Relaxed structures from a DFT study of Ni on Pt's site in free-standing monolayer 1T-PtS2

They can include metastable forms and reference structures, such as a clean host or a free molecule. Learned potentials proposed many of the starting structures, and made any amorphous part.

A slab (NiPt24S50, charge +2), relaxed in r2SCAN+rVV10:
75
Lattice="17.6178 0 0 -8.8089 15.2574 0 0 0 18" pbc="T T F"
S 1.529 0.327 7.549
S 9.286 13.76 7.55
S 5.276 0.997 7.827
S 10.583 10.189 7.831
S -5.182 13.162 7.826
S 8.817 0.997 7.913
S -0.014 4.03 7.916
S 3.474 4.032 7.887
S 7.033 4.07 7.89
S 10.581 4.063 7.913
S 1.753 7.128 7.919
S 5.262 7.135 7.921
S 8.802 7.133 7.893
S 12.354 7.124 7.916
S -3.489 10.175 7.936
S 3.514 10.177 7.92
S 7.056 10.235 7.891
S -1.748 13.191 7.934
S 5.314 13.255 7.919
S 12.349 1.01 7.953
S 15.899 0.992 7.987
S 14.109 4.059 7.953
S -1.74 7.111 7.955
S 0.012 10.165 7.957
S 1.781 13.209 7.954
Pt -7.031 12.281 9.012
Pt -5.344 15.205 9.008
Pt 5.266 3.025 9.107
Pt 8.802 3.05 9.139
Pt 7.043 6.106 9.138
Pt 10.569 6.11 9.141
Pt -5.29 9.17 9.135
Pt 8.823 9.185 9.112
Pt -1.778 15.255 9.131
Pt 10.573 0 9.181
Pt 14.113 0.011 9.198
Ni 17.571 0.024 9.157
Pt 1.739 3.03 9.172
Pt 15.857 3.031 9.197
Pt 12.329 3.054 9.184
Pt -3.521 6.102 9.182
Pt 0.011 6.086 9.183
Pt 3.513 6.089 9.155
Pt -1.756 9.15 9.193
Pt 1.77 9.15 9.188
Pt 5.293 9.172 9.156
Pt -3.515 12.201 9.176
Pt 0.007 12.205 9.192
Pt 3.544 12.206 9.184
Pt 7.056 12.238 9.178
S 3.488 1.958 10.312
S 8.858 11.258 10.318
S -7.102 14.272 10.332
S 0.016 1.925 10.364
S 7.02 2.034 10.36
S 10.552 2.042 10.408
S 1.77 5.021 10.354
S 5.284 5.05 10.376
S -1.757 5.07 10.435
S 8.8 5.09 10.374
S 12.317 5.098 10.409
S -3.55 8.149 10.415
S 0.01 8.117 10.435
S 3.555 8.12 10.402
S 7.077 8.156 10.378
S 10.558 8.16 10.364
S -5.376 11.219 10.355
S -1.765 11.192 10.446
S 1.785 11.191 10.434
S 5.346 11.215 10.356
S 3.539 14.245 10.436
S -3.595 14.306 10.351
S -0.024 14.258 10.412
S 7.148 14.283 10.369
S 14.09 2.038 10.451

A slab (NiPt24S50, charge +2), relaxed in r2SCAN+rVV10:
75
Lattice="17.6178 0 0 -8.8089 15.2574 0 0 0 18" pbc="T T F"
S 0 4.052 7.741
S -3.527 10.171 7.748
S -0.002 10.172 7.735
S 3.523 10.17 7.749
S -5.303 13.234 7.735
S -1.763 13.227 7.748
S 1.759 13.227 7.747
S 5.299 13.233 7.738
S 1.657 0.96 7.781
S 5.257 1.017 7.784
S 8.808 1.02 7.762
S 12.357 1.017 7.782
S 15.956 0.959 7.782
S 3.507 4.047 7.784
S 14.108 4.048 7.783
S 7.041 4.067 7.766
S 10.573 4.068 7.765
S -1.765 7.12 7.75
S 1.763 7.12 7.751
S 5.285 7.119 7.764
S 8.808 7.126 7.765
S 12.33 7.12 7.762
S 7.058 10.196 7.782
S 10.557 10.197 7.782
S 8.806 13.343 7.78
Pt 3.467 0.001 9
Pt 7.036 0.001 8.999
Pt 10.58 0.001 9
Pt 14.145 0.001 9
Ni 17.615 0.002 9.001
Pt -1.736 3.006 9.002
Pt 1.734 3.005 9.004
Pt 5.28 3.05 9.014
Pt 8.808 3.058 9.014
Pt 12.334 3.05 9.012
Pt -3.52 6.095 9.002
Pt -0.001 6.1 8.99
Pt 3.517 6.094 9.002
Pt 7.051 6.101 9.015
Pt 10.565 6.102 9.014
Pt -5.292 9.165 8.998
Pt -1.758 9.159 8.985
Pt 1.755 9.158 8.986
Pt 5.289 9.165 9
Pt 8.808 9.16 9.012
Pt -3.53 12.209 8.985
Pt -0.001 12.201 8.985
Pt 3.524 12.209 8.988
Pt -7.075 12.255 8.999
Pt 7.072 12.253 9
S -0.002 1.916 10.221
S -1.751 5.063 10.219
S 1.749 5.063 10.221
S -3.524 8.14 10.237
S -0.002 8.134 10.237
S 3.52 8.14 10.238
S -5.301 11.213 10.216
S -1.768 11.193 10.234
S 1.763 11.192 10.235
S 5.298 11.212 10.217
S -3.552 14.242 10.216
S -0.002 14.239 10.237
S 3.548 14.242 10.217
S -7.152 14.301 10.22
S 7.147 14.3 10.219
S 3.507 2.025 10.264
S 7.047 2.032 10.252
S 10.569 2.032 10.25
S 14.108 2.026 10.262
S 5.283 5.089 10.252
S 8.809 5.087 10.265
S 12.333 5.088 10.251
S 7.044 8.14 10.251
S 10.573 8.14 10.251
S 8.808 11.208 10.261

A slab (NiPt24S50), relaxed in r2SCAN+rVV10:
75
Lattice="17.6178 0 0 -8.8089 15.2574 0 0 0 18" pbc="T T F"
S 1.679 0.971 7.793
S 5.267 1.012 7.759
S 8.809 1.014 7.759
S 12.351 1.011 7.761
S 15.938 0.971 7.795
S -0.001 4.054 7.751
S 3.51 4.056 7.759
S 7.043 4.066 7.76
S 10.576 4.066 7.761
S 14.108 4.056 7.76
S -1.761 7.116 7.752
S 1.761 7.116 7.752
S 5.283 7.122 7.759
S 8.809 7.126 7.761
S 12.335 7.121 7.759
S -3.527 10.175 7.753
S 0 10.172 7.752
S 3.527 10.175 7.753
S 7.052 10.189 7.76
S 10.567 10.19 7.761
S -5.299 13.23 7.751
S -1.766 13.224 7.753
S 1.766 13.224 7.753
S 5.299 13.231 7.752
S 8.809 13.317 7.794
Ni -0.001 0.001 9.001
Pt 3.488 0.001 8.999
Pt 7.038 0 8.998
Pt 10.579 0 8.999
Pt 14.129 0 9.001
Pt -1.745 3.023 9.001
Pt 1.745 3.023 8.998
Pt 5.277 3.047 9.003
Pt 8.809 3.049 9.002
Pt 12.341 3.046 9.004
Pt -3.519 6.096 8.999
Pt 0 6.094 8.993
Pt 3.52 6.096 8.998
Pt 7.046 6.103 9.002
Pt 10.572 6.103 9.003
Pt -5.289 9.162 8.999
Pt -1.763 9.154 8.995
Pt 1.763 9.154 8.995
Pt 5.29 9.162 9
Pt 8.809 9.164 9.005
Pt -7.064 12.235 9.001
Pt -3.532 12.211 8.994
Pt 0 12.208 8.995
Pt 3.532 12.211 8.995
Pt 7.065 12.235 9.001
S 0 1.94 10.207
S 3.511 2.027 10.247
S 7.043 2.033 10.244
S 10.575 2.033 10.245
S 14.107 2.027 10.249
S -1.757 5.069 10.238
S 1.757 5.069 10.238
S 5.282 5.082 10.244
S 8.809 5.085 10.245
S 12.336 5.083 10.245
S -3.526 8.136 10.238
S 0 8.132 10.236
S 3.526 8.136 10.238
S 7.048 8.141 10.245
S 10.57 8.141 10.246
S -5.298 11.201 10.239
S -1.767 11.192 10.237
S 1.766 11.192 10.237
S 5.299 11.201 10.239
S 8.809 11.203 10.249
S -3.542 14.246 10.238
S 0 14.243 10.238
S 3.541 14.246 10.239
S -7.129 14.288 10.207
S 7.13 14.288 10.208

A slab (NiPt24S50, net moment 2 μB), relaxed in r2SCAN+rVV10:
75
Lattice="17.6178 0 0 -8.8089 15.2574 0 0 0 18" pbc="T T F"
S 15.743 1.081 7.595
S 12.316 1.013 7.722
S 0.017 4.048 7.717
S 14.087 4.082 7.721
S -1.766 7.117 7.739
S 1.766 7.113 7.742
S -0.001 10.171 7.744
S 3.53 10.169 7.743
S 1.761 13.225 7.739
S 5.311 13.216 7.718
S 1.69 0.944 7.822
S 5.243 1.005 7.791
S 8.799 1.015 7.761
S 3.516 4.048 7.77
S 7.033 4.061 7.777
S 10.556 4.075 7.754
S 5.287 7.117 7.765
S 8.806 7.133 7.777
S 12.327 7.127 7.761
S -3.531 10.183 7.768
S 7.06 10.185 7.77
S 10.558 10.211 7.792
S -5.3 13.229 7.81
S -1.777 13.221 7.768
S 8.835 13.319 7.824
Pt 14.132 0.012 8.925
Pt 15.862 3.011 8.925
Pt 7.038 -0.001 9.011
Pt 1.742 3.017 8.998
Pt 5.27 3.043 9.027
Pt 8.804 3.049 9.009
Pt 12.334 3.048 8.969
Pt -3.519 6.094 8.99
Pt 0.001 6.086 8.972
Pt 3.518 6.093 8.999
Pt 7.043 6.103 9.015
Pt 10.569 6.105 9.01
Pt -1.761 9.149 8.991
Pt 1.765 9.151 8.984
Pt 5.29 9.161 9
Pt 8.807 9.168 9.028
Pt 12.327 9.16 9.011
Pt -3.527 12.206 9.032
Pt 0.003 12.205 8.991
Pt 3.538 12.211 8.972
Pt 7.066 12.236 8.999
Ni -8.806 15.253 8.998
Pt 1.77 15.255 8.99
Pt -7.055 12.243 9.075
Pt -5.324 15.242 9.074
S -0.026 1.933 10.173
S 10.585 2.033 10.233
S 14.109 2.024 10.19
S -1.75 5.043 10.208
S 1.748 5.068 10.228
S 12.339 5.072 10.233
S -3.519 8.127 10.24
S 0.002 8.121 10.222
S 3.521 8.136 10.235
S -1.748 11.179 10.246
S 1.776 11.193 10.223
S 5.292 11.206 10.228
S 0.009 14.238 10.24
S 3.566 14.249 10.208
S 7.121 14.309 10.174
S 3.496 2.039 10.281
S 7.046 2.029 10.261
S 5.277 5.085 10.257
S 8.809 5.084 10.256
S 7.042 8.141 10.257
S 10.573 8.137 10.261
S -5.28 11.173 10.279
S 8.79 11.206 10.282
S -3.509 14.241 10.279
S -6.937 14.175 10.405

A slab (NiPt24S50, charge +1, net moment 3 μB), relaxed in r2SCAN+rVV10:
75
Lattice="17.6178 0 0 -8.8089 15.2574 0 0 0 18" pbc="T T F"
S 15.761 1.062 7.571
S 12.323 1.003 7.708
S 0.022 4.064 7.684
S 10.554 4.075 7.725
S 14.088 4.087 7.686
S -1.756 7.125 7.727
S 1.772 7.123 7.742
S 12.329 7.137 7.735
S 1.763 13.218 7.744
S 5.3 13.203 7.712
S 5.243 1.005 7.784
S 8.797 1.008 7.753
S 3.525 4.066 7.759
S 7.033 4.064 7.758
S 5.283 7.124 7.764
S 8.803 7.14 7.757
S -3.524 10.191 7.765
S 0.002 10.172 7.753
S 3.526 10.17 7.757
S 7.05 10.182 7.768
S 10.553 10.223 7.782
S -5.291 13.225 7.803
S -1.773 13.219 7.773
S 8.819 13.292 7.804
S 1.688 0.935 7.889
Ni 17.496 0.021 8.841
Pt 14.126 0.003 8.913
Pt 15.857 3.025 8.882
Pt 12.335 3.051 8.935
Pt 7.042 0.002 9.009
Pt 10.582 0.001 8.978
Pt 1.751 3.032 8.966
Pt 8.807 3.05 8.989
Pt 5.276 3.051 9.015
Pt -3.52 6.098 8.959
Pt 0.003 6.09 8.96
Pt 3.524 6.102 9
Pt 7.047 6.105 9
Pt 10.571 6.107 8.982
Pt -1.762 9.148 8.988
Pt 1.763 9.15 8.999
Pt -5.291 9.162 8.994
Pt 5.289 9.158 9.006
Pt 8.805 9.168 9.015
Pt -3.524 12.204 9.036
Pt 0.004 12.205 9.001
Pt 3.536 12.21 8.989
Pt 7.053 12.221 8.997
Pt -7.053 12.244 9.074
Pt -5.308 15.236 9.076
S -0.043 1.913 10.095
S 7.122 14.3 10.149
S 7.049 2.038 10.248
S 10.591 2.042 10.211
S 14.113 2.031 10.157
S -1.756 5.043 10.182
S 1.749 5.063 10.215
S 5.287 5.087 10.249
S 8.816 5.084 10.231
S 12.341 5.071 10.199
S -3.528 8.121 10.224
S -0.005 8.115 10.227
S 3.522 8.133 10.245
S 10.574 8.134 10.24
S 1.772 11.192 10.233
S 5.293 11.202 10.241
S 0.012 14.248 10.239
S 3.561 14.256 10.211
S 3.502 2.051 10.276
S 7.05 8.135 10.251
S -5.282 11.168 10.275
S -1.751 11.176 10.254
S 8.788 11.201 10.28
S -3.502 14.243 10.284
S -6.875 14.135 10.429

A slab (NiPt24S50, charge +1, net moment 1 μB), relaxed in r2SCAN+rVV10:
75
Lattice="17.6178 0 0 -8.8089 15.2574 0 0 0 18" pbc="T T F"
S 0 4.051 7.745
S 0 10.172 7.744
S 3.527 10.172 7.75
S -5.299 13.232 7.745
S 5.3 13.232 7.743
S 1.669 0.963 7.787
S 5.264 1.014 7.773
S 8.809 1.017 7.763
S 12.355 1.014 7.772
S 15.951 0.963 7.787
S 3.51 4.051 7.773
S 7.043 4.066 7.765
S 10.576 4.066 7.766
S 14.109 4.05 7.773
S -1.762 7.117 7.751
S 1.763 7.117 7.751
S 5.285 7.12 7.762
S 8.81 7.125 7.765
S 12.334 7.12 7.763
S -3.526 10.173 7.752
S 7.056 10.193 7.771
S 10.563 10.192 7.772
S -1.764 13.226 7.752
S 1.764 13.226 7.75
S 8.81 13.33 7.786
Ni 0.001 0 9.001
Pt 3.479 0 9.001
Pt 7.038 0 9.001
Pt 10.58 0 9
Pt 14.14 0 9
Pt -1.738 3.012 9.001
Pt 1.74 3.012 9
Pt 5.279 3.048 9.011
Pt 12.34 3.047 9.011
Pt 8.81 3.053 9.01
Pt -3.518 6.095 9.001
Pt 0 6.095 8.99
Pt 3.519 6.095 9
Pt 7.049 6.102 9.01
Pt 10.57 6.102 9.01
Pt -5.289 9.162 9
Pt -1.76 9.155 8.991
Pt 1.761 9.155 8.989
Pt 5.29 9.163 8.999
Pt 8.81 9.162 9.009
Pt -7.069 12.245 9
Pt -3.53 12.21 8.991
Pt 0.001 12.204 8.99
Pt 3.53 12.21 8.989
Pt 7.07 12.245 8.998
S 0.001 1.925 10.214
S 7.045 2.032 10.25
S 10.574 2.032 10.25
S -1.753 5.064 10.228
S 1.754 5.065 10.229
S 5.283 5.085 10.249
S 12.336 5.085 10.25
S -3.523 8.137 10.239
S 0.001 8.131 10.235
S 3.525 8.137 10.237
S 7.047 8.141 10.248
S 10.572 8.141 10.249
S -5.299 11.206 10.229
S -1.766 11.191 10.236
S 1.768 11.191 10.234
S 5.3 11.207 10.227
S -3.545 14.244 10.229
S 0.001 14.24 10.238
S 3.546 14.243 10.227
S -7.14 14.293 10.214
S 7.141 14.294 10.213
S 3.509 2.026 10.257
S 14.11 2.025 10.257
S 8.809 5.086 10.256
S 8.809 11.206 10.255

A slab (NiPt24S50, charge +1, net moment 1 μB), relaxed in HSE06:
75
Lattice="17.6268 0 0 -8.8134 15.2653 0 0 0 18" pbc="T T F"
S 5.282 1.01 7.773
S 8.816 1.008 7.773
S 12.35 1.01 7.774
S 15.928 0.983 7.85
S 0.002 4.079 7.772
S 3.516 4.069 7.773
S 7.049 4.07 7.759
S 10.583 4.069 7.76
S 14.116 4.068 7.774
S -1.754 7.129 7.787
S 1.759 7.129 7.787
S 5.281 7.131 7.773
S 8.816 7.13 7.76
S 12.35 7.13 7.773
S -3.517 10.181 7.787
S 0.002 10.178 7.796
S 3.521 10.181 7.787
S 7.049 10.19 7.774
S 10.581 10.191 7.774
S -5.28 13.228 7.772
S -1.76 13.224 7.787
S 1.765 13.224 7.787
S 5.284 13.227 7.772
S 8.815 13.302 7.85
S 1.703 0.983 7.85
Ni 0.002 0.001 9
Pt 3.525 0.002 9
Pt 7.052 0.001 9
Pt 10.579 0.001 9
Pt 14.106 0.001 9
Pt -1.759 3.051 9
Pt 1.764 3.052 9
Pt 5.291 3.055 8.989
Pt 8.816 3.054 8.984
Pt 12.34 3.054 8.99
Pt -3.522 6.106 9
Pt 0.002 6.108 9.01
Pt 3.527 6.106 9
Pt 7.053 6.107 8.984
Pt 10.579 6.107 8.984
Pt -5.287 9.162 9
Pt -1.761 9.16 9.016
Pt 1.765 9.16 9.016
Pt 5.291 9.161 9
Pt 8.816 9.16 8.99
Pt -7.05 12.216 9
Pt -3.523 12.213 9.01
Pt 0.002 12.214 9.016
Pt 3.527 12.213 9.011
Pt 7.054 12.216 9
S 0.003 1.965 10.15
S -7.11 14.285 10.15
S 7.114 14.284 10.15
S 3.534 2.04 10.228
S 7.053 2.044 10.213
S 10.578 2.043 10.213
S 14.098 2.04 10.228
S -1.764 5.077 10.226
S 1.768 5.077 10.226
S 5.297 5.086 10.213
S 8.816 5.09 10.204
S 12.335 5.086 10.213
S -3.532 8.137 10.227
S 0.002 8.137 10.241
S 3.536 8.137 10.227
S 7.059 8.139 10.213
S 10.572 8.139 10.213
S -5.298 11.199 10.226
S -1.765 11.199 10.241
S 1.769 11.198 10.241
S 5.302 11.199 10.227
S 8.815 11.189 10.228
S -3.532 14.258 10.226
S 0.002 14.259 10.227
S 3.536 14.257 10.227

A slab (NiPt24S50), relaxed in HSE06:
75
Lattice="17.6268 0 0 -8.8134 15.2653 0 0 0 18" pbc="T T F"
S 1.681 0.971 7.811
S 5.269 1.012 7.782
S 8.813 1.015 7.782
S 12.357 1.013 7.782
S 15.946 0.971 7.81
S 0 4.055 7.772
S 3.511 4.057 7.782
S 7.046 4.068 7.785
S 10.581 4.068 7.785
S 14.115 4.057 7.782
S -1.762 7.119 7.773
S 1.762 7.119 7.774
S 5.286 7.125 7.782
S 8.813 7.129 7.785
S 12.341 7.125 7.782
S -3.529 10.18 7.773
S 0 10.177 7.772
S 3.529 10.18 7.773
S 7.056 10.196 7.781
S 10.571 10.196 7.782
S -5.302 13.238 7.772
S -1.767 13.232 7.774
S 1.767 13.232 7.773
S 5.302 13.238 7.771
S 8.814 13.325 7.811
Ni 0 0 9
Pt 3.49 0 9
Pt 7.042 0 9
Pt 10.585 0 9
Pt 14.136 0 9
Pt -1.745 3.023 9
Pt 1.745 3.023 9
Pt 5.279 3.048 9.006
Pt 12.348 3.048 9.006
Pt 8.813 3.051 9.006
Pt -3.521 6.098 9
Pt 0 6.096 8.994
Pt 3.521 6.098 9
Pt 7.049 6.107 9.006
Pt 10.578 6.107 9.006
Pt -5.293 9.167 9
Pt -1.764 9.158 8.994
Pt 1.764 9.158 8.994
Pt 5.292 9.167 9
Pt 8.813 9.17 9.006
Pt -7.068 12.243 9
Pt -3.534 12.217 8.994
Pt 0 12.214 8.994
Pt 3.534 12.217 8.994
Pt 7.068 12.242 9
S 0 1.941 10.189
S 3.512 2.027 10.229
S 7.046 2.034 10.227
S 10.581 2.034 10.226
S 14.115 2.027 10.229
S -1.758 5.07 10.218
S 1.758 5.07 10.218
S 5.284 5.085 10.227
S 8.813 5.088 10.228
S 12.343 5.085 10.227
S -3.528 8.14 10.218
S 0 8.136 10.215
S 3.528 8.14 10.218
S 7.052 8.147 10.226
S 10.575 8.147 10.226
S -5.302 11.208 10.218
S -1.767 11.197 10.216
S 1.768 11.198 10.215
S 5.302 11.208 10.218
S 8.813 11.21 10.228
S -7.133 14.295 10.19
S -3.544 14.253 10.219
S 0 14.25 10.218
S 3.544 14.253 10.218
S 7.133 14.295 10.189

A slab (NiPt24S50, charge +2), relaxed in HSE06:
75
Lattice="17.6268 0 0 -8.8134 15.2653 0 0 0 18" pbc="T T F"
S 7.05 4.07 7.742
S 10.584 4.068 7.744
S 8.816 7.132 7.744
S 5.281 1.006 7.764
S 8.814 1.001 7.771
S 12.349 1.003 7.77
S 0 4.086 7.768
S 3.513 4.073 7.764
S 14.12 4.069 7.768
S -1.752 7.13 7.797
S 1.753 7.13 7.797
S 5.275 7.134 7.771
S 12.356 7.133 7.77
S -3.515 10.183 7.797
S -0.002 10.176 7.811
S 3.513 10.182 7.799
S 7.044 10.193 7.771
S 10.585 10.192 7.768
S -5.274 13.221 7.77
S -1.764 13.218 7.798
S 1.761 13.216 7.8
S 5.271 13.22 7.775
S 1.693 0.98 7.879
S 15.931 0.976 7.876
S 8.811 13.309 7.879
Ni 0.001 -0.001 8.997
Pt 3.528 0.002 8.995
Pt 7.05 0.001 8.999
Pt 10.576 -0.001 9
Pt 14.097 -0.001 9.003
Pt -1.763 3.054 8.999
Pt 1.767 3.057 8.995
Pt 5.294 3.057 8.975
Pt 8.816 3.054 8.971
Pt 12.338 3.054 8.978
Pt -3.524 6.105 9
Pt 0 6.108 9.021
Pt 3.527 6.106 8.999
Pt 7.053 6.108 8.971
Pt 10.579 6.107 8.972
Pt -5.288 9.159 9
Pt -1.764 9.158 9.029
Pt 1.761 9.158 9.029
Pt 5.288 9.159 9.001
Pt 8.815 9.157 8.979
Pt -7.049 12.21 9
Pt -3.524 12.21 9.022
Pt -0.002 12.211 9.029
Pt 3.52 12.209 9.024
Pt 7.048 12.21 9.003
S 0.003 1.954 10.121
S -7.121 14.289 10.121
S 7.12 14.289 10.119
S 3.542 2.046 10.224
S 7.052 2.049 10.201
S 10.577 2.047 10.201
S 14.089 2.043 10.231
S -1.768 5.072 10.231
S 1.771 5.073 10.229
S 5.301 5.084 10.201
S 8.816 5.089 10.189
S 12.33 5.082 10.202
S -3.541 8.131 10.231
S 3.539 8.132 10.229
S 7.062 8.136 10.202
S 10.567 8.136 10.203
S -5.305 11.195 10.232
S 5.302 11.193 10.235
S 8.814 11.179 10.231
S -3.537 14.263 10.229
S -0.002 14.264 10.228
S 3.531 14.26 10.235
S -0.002 8.133 10.256
S -1.77 11.197 10.257
S 1.764 11.195 10.258

A slab (NiPt24S50, charge -1, net moment 1 μB), relaxed in r2SCAN+rVV10:
75
Lattice="17.6178 0 0 -8.8089 15.2574 0 0 0 18" pbc="T T F"
S 12.324 1.02 7.741
S 15.799 1.05 7.666
S 0.004 4.049 7.74
S 14.087 4.074 7.74
S -1.766 7.114 7.744
S 1.767 7.112 7.742
S 0.002 10.171 7.741
S 3.534 10.172 7.743
S 1.765 13.23 7.744
S 5.305 13.229 7.741
S 1.702 0.947 7.821
S 5.272 1.018 7.767
S 8.805 1.025 7.756
S 3.519 4.053 7.766
S 7.039 4.069 7.774
S 10.56 4.075 7.761
S 5.288 7.119 7.764
S 8.805 7.127 7.774
S 12.324 7.12 7.756
S -3.529 10.174 7.758
S 7.059 10.184 7.767
S 10.563 10.183 7.768
S -5.293 13.227 7.786
S -1.766 13.226 7.758
S 8.84 13.31 7.822
Ni -0.001 0 8.999
Pt 7.043 -0.001 9.006
Pt 10.575 0.001 8.995
Pt 14.119 0.009 8.968
Pt 1.742 3.017 8.999
Pt 5.274 3.045 9.018
Pt 15.86 3.026 8.968
Pt 8.805 3.052 9.011
Pt 12.334 3.051 8.99
Pt -3.523 6.099 8.994
Pt 0 6.09 8.981
Pt 3.518 6.094 9
Pt 7.043 6.105 9.016
Pt 10.569 6.106 9.011
Pt -5.286 9.159 9.006
Pt -1.759 9.151 8.99
Pt 1.766 9.152 8.984
Pt 5.291 9.164 9
Pt 8.809 9.168 9.019
Pt -7.051 12.231 9.032
Pt -3.525 12.207 9.011
Pt 0.004 12.206 8.99
Pt 3.535 12.213 8.982
Pt 7.067 12.24 9.001
Pt -5.31 15.248 9.032
S -0.03 1.946 10.177
S 10.575 2.031 10.242
S 14.102 2.03 10.214
S -1.754 5.074 10.233
S 1.751 5.073 10.233
S 12.338 5.083 10.242
S -3.515 8.138 10.244
S 0.005 8.13 10.226
S 3.521 8.138 10.236
S -1.751 11.183 10.24
S 1.77 11.188 10.226
S 5.291 11.205 10.234
S 0.004 14.233 10.244
S 3.538 14.239 10.233
S 7.107 14.311 10.178
S 3.504 2.028 10.258
S 7.044 2.028 10.256
S 5.276 5.086 10.257
S 8.807 5.087 10.26
S 7.042 8.146 10.258
S 10.575 8.143 10.256
S -5.278 11.183 10.26
S 8.805 11.209 10.259
S -6.99 14.207 10.334
S -3.515 14.237 10.26

A slab (NiPt24S50, charge -2, net moment 2 μB), relaxed in r2SCAN+rVV10:
75
Lattice="17.6178 0 0 -8.8089 15.2574 0 0 0 18" pbc="T T F"
S 1.782 1.03 7.744
S 15.836 1.03 7.746
S -1.768 7.114 7.748
S 1.768 7.115 7.749
S -3.532 10.17 7.748
S 0 10.172 7.737
S 3.532 10.17 7.749
S -1.764 13.231 7.748
S 1.765 13.232 7.749
S 8.809 13.199 7.745
S 5.288 1.025 7.751
S 8.809 1.03 7.751
S 12.331 1.025 7.753
S 0 4.055 7.762
S 3.532 4.067 7.751
S 7.05 4.07 7.767
S 10.569 4.07 7.768
S 14.087 4.066 7.752
S 5.297 7.114 7.752
S 8.809 7.117 7.768
S 12.321 7.113 7.752
S 7.053 10.165 7.752
S 10.565 10.165 7.752
S -5.298 13.23 7.76
S 5.298 13.23 7.762
Ni -0.001 0.001 9
Pt 3.502 0.001 8.997
Pt 7.045 0 8.999
Pt 10.573 0 9
Pt 14.116 0 9.001
Pt -1.751 3.034 9
Pt 1.752 3.034 8.998
Pt 5.279 3.047 9.006
Pt 12.34 3.047 9.007
Pt 8.809 3.051 9.012
Pt -3.522 6.101 9
Pt 0 6.096 8.992
Pt 3.523 6.101 8.999
Pt 7.047 6.103 9.012
Pt 10.572 6.103 9.012
Pt -5.286 9.156 9
Pt -1.762 9.154 8.988
Pt 1.762 9.155 8.988
Pt 5.286 9.156 9
Pt 8.809 9.162 9.007
Pt -7.058 12.224 8.999
Pt -3.531 12.21 8.992
Pt 0 12.207 8.988
Pt 3.531 12.21 8.993
Pt 7.058 12.223 9
S 3.511 2.027 10.236
S 14.108 2.027 10.238
S -1.755 5.092 10.247
S 1.756 5.092 10.247
S -3.512 8.144 10.248
S 0 8.14 10.232
S 3.513 8.144 10.248
S -5.277 11.191 10.247
S -1.759 11.188 10.232
S 1.759 11.188 10.233
S 5.278 11.191 10.247
S 8.81 11.203 10.238
S -3.522 14.233 10.246
S 0 14.228 10.248
S 3.522 14.232 10.248
S 7.044 2.026 10.25
S 10.574 2.026 10.251
S 0.001 2.059 10.254
S 5.277 5.087 10.25
S 8.809 5.085 10.263
S 12.342 5.088 10.251
S 7.041 8.143 10.251
S 10.577 8.143 10.251
S -7.027 14.228 10.253
S 7.027 14.228 10.254

A slab (NiPt24S50, charge +2), relaxed in HSE06:
75
Lattice="17.6268 0 0 -8.8134 15.2653 0 0 0 18" pbc="T T F"
S 1.544 0.303 7.544
S 9.322 13.775 7.544
S 5.284 0.997 7.852
S 8.822 0.995 7.944
S 3.469 4.047 7.923
S 7.036 4.073 7.914
S 10.587 4.065 7.938
S 8.805 7.136 7.914
S 12.363 7.127 7.945
S 7.044 10.238 7.924
S 10.592 10.191 7.853
S -5.179 13.167 7.855
S 12.354 1.007 7.98
S 15.915 0.988 8.009
S -0.01 4.047 7.955
S 14.118 4.063 7.98
S -1.741 7.122 7.998
S 1.748 7.141 7.966
S 5.256 7.142 7.954
S -3.486 10.181 7.977
S 0.009 10.171 8.011
S 3.504 10.181 7.966
S -1.747 13.194 7.977
S 1.775 13.212 7.998
S 5.304 13.251 7.956
Pt -7.023 12.283 9.013
Pt -5.336 15.206 9.013
Pt 7.036 -0.001 9.143
Ni 17.595 0.018 9.147
Pt 5.268 3.029 9.111
Pt 8.806 3.053 9.144
Pt 7.046 6.109 9.141
Pt 10.573 6.113 9.144
Pt -5.294 9.172 9.144
Pt 8.824 9.189 9.111
Pt 10.578 0.001 9.194
Pt 14.12 0.008 9.202
Pt 1.741 3.048 9.182
Pt 15.867 3.033 9.202
Pt 12.336 3.055 9.187
Pt -3.525 6.104 9.194
Pt 0.005 6.097 9.206
Pt 3.516 6.099 9.171
Pt -1.76 9.155 9.223
Pt 1.766 9.157 9.221
Pt 5.29 9.171 9.171
Pt -3.514 12.206 9.197
Pt 0.005 12.212 9.223
Pt 3.535 12.213 9.206
Pt 7.045 12.234 9.183
S 0.017 1.921 10.347
S 3.491 1.959 10.294
S 7.023 2.039 10.344
S 10.559 8.164 10.344
S -5.384 11.223 10.345
S 8.863 11.262 10.294
S -7.096 14.274 10.313
S -3.598 14.317 10.344
S 7.158 14.29 10.348
S 10.557 2.047 10.393
S 14.099 2.037 10.431
S 1.772 5.022 10.356
S -1.763 5.069 10.428
S 5.289 5.053 10.362
S 8.804 5.094 10.354
S 12.319 5.099 10.393
S 0.007 8.12 10.447
S 3.558 8.123 10.408
S -3.56 8.15 10.412
S 7.082 8.158 10.362
S 1.785 11.2 10.447
S 5.35 11.22 10.357
S -0.025 14.273 10.412
S 3.542 14.258 10.428
S -1.769 11.198 10.456
